Relaxed surfaces of Al3Hf11B16 (P-3m1)

Miller indices refer to the conventional cell with roughly a = 3.1 Å, c = 41.8 Å. A slab's termination, or an adsorbate's site, needn't be the most stable one. Unless it was free, the lattice is the bulk crystal's, which may come from another functional.

A (0001) slab with Al2B12Hf9 beyond the crystal's formula (Al5B28Hf20), relaxed in r2SCAN:
53
Lattice="3.1383 0 0 -1.5692 2.7178 0 0 0 87.1062" pbc="T T F"
Hf 0 1.812 7.56
B 0 0 9.244
B 1.569 0.906 9.241
Hf 0 1.812 10.995
B 0 0 12.745
B 1.569 0.906 12.728
Hf 0 1.812 14.423
Al 1.569 0.906 16.803
Hf 0 0 19.184
B 1.569 0.906 20.889
B 0 1.812 20.868
Hf 0 0 22.626
B 1.569 0.906 24.382
B 0 1.812 24.361
Hf 0 0 26.065
Al 0 1.812 28.446
Hf 1.569 0.906 30.827
B 0 0 32.503
B 0 1.812 32.522
Hf 1.569 0.906 34.251
B 0 0 35.996
B 0 1.812 36.003
Hf 1.569 0.906 37.749
B 0 0 39.477
B 0 1.812 39.496
Hf 1.569 0.906 41.172
Al 0 0 43.553
Hf 0 1.812 45.935
B 0 0 47.629
B 1.569 0.906 47.61
Hf 0 1.812 49.357
B 0 0 51.11
B 1.569 0.906 51.103
Hf 0 1.812 52.856
B 0 0 54.603
B 1.569 0.906 54.584
Hf 0 1.812 56.279
Al 1.569 0.906 58.66
Hf 0 0 61.042
B 1.569 0.906 62.746
B 0 1.812 62.724
Hf 0 0 64.48
B 1.569 0.906 66.238
B 0 1.812 66.217
Hf 0 0 67.922
Al 0 1.812 70.303
Hf 1.569 0.906 72.684
B 0 0 74.361
B 0 1.812 74.378
Hf 1.569 0.906 76.111
B 0 0 77.862
B 0 1.812 77.866
Hf 1.569 0.906 79.546

A (0001) slab with Hf beyond the crystal's formula (Al3B16Hf12), relaxed in r2SCAN:
31
Lattice="3.1383 0 0 -1.5692 2.7178 0 0 0 56.858" pbc="T T F"
Hf 0 0 7.563
B 0 1.812 9.233
B 1.569 0.906 9.251
Hf 0 0 10.933
Al 0 1.812 13.32
Hf 1.569 0.906 15.704
B 0 0 17.379
B 0 1.812 17.398
Hf 1.569 0.906 19.127
B 0 0 20.872
B 0 1.812 20.879
Hf 1.569 0.906 22.625
B 0 0 24.353
B 0 1.812 24.372
Hf 1.569 0.906 26.047
Al 0 0 28.429
Hf 0 1.812 30.811
B 0 0 32.505
B 1.569 0.906 32.485
Hf 0 1.812 34.233
B 0 0 35.986
B 1.569 0.906 35.979
Hf 0 1.812 37.731
B 0 0 39.479
B 1.569 0.906 39.46
Hf 0 1.812 41.154
Al 1.569 0.906 43.538
Hf 0 0 45.925
B 1.569 0.906 47.625
B 0 1.812 47.607
Hf 0 0 49.295

A (0001) slab with AlB8Hf6 beyond the crystal's formula (Al4B24Hf17), relaxed in r2SCAN:
45
Lattice="3.1383 0 0 -1.5692 2.7178 0 0 0 75.4638" pbc="T T F"
Hf 1.569 0.906 7.565
B 0 0 9.246
B 0 1.812 9.249
Hf 1.569 0.906 11.002
B 0 0 12.733
B 0 1.812 12.75
Hf 1.569 0.906 14.426
Al 0 0 16.808
Hf 0 1.812 19.19
B 0 0 20.884
B 1.569 0.906 20.865
Hf 0 1.812 22.613
B 0 0 24.364
B 1.569 0.906 24.358
Hf 0 1.812 26.11
B 1.569 0.906 27.838
B 0 0 27.858
Hf 0 1.812 29.533
Al 1.569 0.906 31.913
Hf 0 0 34.293
B 1.569 0.906 35.997
B 0 1.812 35.975
Hf 0 0 37.732
B 1.569 0.906 39.489
B 0 1.812 39.467
Hf 0 0 41.171
Al 0 1.812 43.551
Hf 1.569 0.906 45.931
B 0 0 47.606
B 0 1.812 47.626
Hf 1.569 0.906 49.354
B 0 0 51.099
B 0 1.812 51.106
Hf 1.569 0.906 52.851
B 0 0 54.579
B 0 1.812 54.598
Hf 1.569 0.906 56.274
Al 0 0 58.656
Hf 0 1.812 61.038
B 0 0 62.73
B 1.569 0.906 62.713
Hf 0 1.812 64.462
B 0 0 66.218
B 1.569 0.906 66.215
Hf 0 1.812 67.898

A (0001) slab with Al3B12Hf8 beyond the crystal's formula (Al6B28Hf19), relaxed in r2SCAN:
53
Lattice="3.1383 0 0 -1.5692 2.7178 0 0 0 87.0727" pbc="T T F"
Al 0 1.812 7.602
Hf 1.569 0.906 9.905
B 0 0 11.586
B 0 1.812 11.596
Hf 1.569 0.906 13.331
B 0 0 15.076
B 0 1.812 15.08
Hf 1.569 0.906 16.825
B 0 0 18.553
B 0 1.812 18.571
Hf 1.569 0.906 20.247
Al 0 0 22.626
Hf 0 1.812 25.005
B 0 0 26.698
B 1.569 0.906 26.679
Hf 0 1.812 28.425
B 0 0 30.176
B 1.569 0.906 30.17
Hf 0 1.812 31.921
B 1.569 0.906 33.648
B 0 0 33.668
Hf 0 1.812 35.342
Al 1.569 0.906 37.72
Hf 0 0 40.099
B 1.569 0.906 41.802
B 0 1.812 41.78
Hf 0 0 43.536
B 1.569 0.906 45.293
B 0 1.812 45.271
Hf 0 0 46.974
Al 0 1.812 49.352
Hf 1.569 0.906 51.731
B 0 0 53.405
B 0 1.812 53.425
Hf 1.569 0.906 55.152
B 0 0 56.896
B 0 1.812 56.903
Hf 1.569 0.906 58.648
B 0 0 60.374
B 0 1.812 60.394
Hf 1.569 0.906 62.068
Al 0 0 64.446
Hf 0 1.812 66.826
B 0 0 68.52
B 1.569 0.906 68.501
Hf 0 1.812 70.248
B 0 0 71.997
B 1.569 0.906 71.993
Hf 0 1.812 73.742
B 0 0 75.486
B 1.569 0.906 75.476
Hf 0 1.812 77.167
Al 1.569 0.906 79.47

A (0001) slab with Al beyond the crystal's formula (Al4B16Hf11), relaxed in r2SCAN:
31
Lattice="3.1383 0 0 -1.5692 2.7178 0 0 0 56.858" pbc="T T F"
Al 0 0 7.591
Hf 0 1.812 9.895
B 0 0 11.585
B 1.569 0.906 11.575
Hf 0 1.812 13.32
B 0 0 15.069
B 1.569 0.906 15.064
Hf 0 1.812 16.813
B 1.569 0.906 18.542
B 0 0 18.56
Hf 0 1.812 20.237
Al 1.569 0.906 22.615
Hf 0 0 24.992
B 1.569 0.906 26.695
B 0 1.812 26.673
Hf 0 0 28.429
B 1.569 0.906 30.185
B 0 1.812 30.163
Hf 0 0 31.866
Al 0 1.812 34.243
Hf 1.569 0.906 36.621
B 0 0 38.298
B 0 1.812 38.316
Hf 1.569 0.906 40.045
B 0 0 41.789
B 0 1.812 41.793
Hf 1.569 0.906 43.538
B 0 0 45.273
B 0 1.812 45.283
Hf 1.569 0.906 46.963
Al 0 0 49.267

A (0001) slab with B4Hf3 beyond the crystal's formula (Al3B20Hf14), relaxed in r2SCAN:
37
Lattice="3.1383 0 0 -1.5692 2.7178 0 0 0 63.7374" pbc="T T F"
Hf 0 0 7.524
B 1.569 0.906 9.208
B 0 1.812 9.205
Hf 0 0 10.961
B 1.569 0.906 12.709
B 0 1.812 12.692
Hf 0 0 14.384
Al 0 1.812 16.765
Hf 1.569 0.906 19.146
B 0 0 20.821
B 0 1.812 20.841
Hf 1.569 0.906 22.568
B 0 0 24.314
B 0 1.812 24.32
Hf 1.569 0.906 26.066
B 0 0 27.794
B 0 1.812 27.813
Hf 1.569 0.906 29.488
Al 0 0 31.869
Hf 0 1.812 34.249
B 0 0 35.944
B 1.569 0.906 35.924
Hf 0 1.812 37.672
B 0 0 39.423
B 1.569 0.906 39.417
Hf 0 1.812 41.169
B 0 0 42.916
B 1.569 0.906 42.897
Hf 0 1.812 44.591
Al 1.569 0.906 46.972
Hf 0 0 49.354
B 1.569 0.906 51.046
B 0 1.812 51.029
Hf 0 0 52.777
B 1.569 0.906 54.533
B 0 1.812 54.529
Hf 0 0 56.213

A (0001) slab with Al2B4Hf3 beyond the crystal's formula (Al5B20Hf14), relaxed in r2SCAN:
39
Lattice="3.1383 0 0 -1.5692 2.7178 0 0 0 68.5012" pbc="T T F"
Al 1.569 0.906 7.594
Hf 0 0 9.894
B 1.569 0.906 11.59
B 0 1.812 11.577
Hf 0 0 13.332
B 1.569 0.906 15.086
B 0 1.812 15.067
Hf 0 0 16.765
Al 0 1.812 19.147
Hf 1.569 0.906 21.528
B 0 0 23.203
B 0 1.812 23.222
Hf 1.569 0.906 24.95
B 0 0 26.696
B 0 1.812 26.702
Hf 1.569 0.906 28.448
B 0 0 30.175
B 0 1.812 30.195
Hf 1.569 0.906 31.87
Al 0 0 34.251
Hf 0 1.812 36.631
B 0 0 38.326
B 1.569 0.906 38.306
Hf 0 1.812 40.054
B 0 0 41.806
B 1.569 0.906 41.799
Hf 0 1.812 43.551
B 0 0 45.298
B 1.569 0.906 45.279
Hf 0 1.812 46.973
Al 1.569 0.906 49.354
Hf 0 0 51.736
B 1.569 0.906 53.434
B 0 1.812 53.415
Hf 0 0 55.169
B 1.569 0.906 56.924
B 0 1.812 56.911
Hf 0 0 58.608
Al 0 1.812 60.907
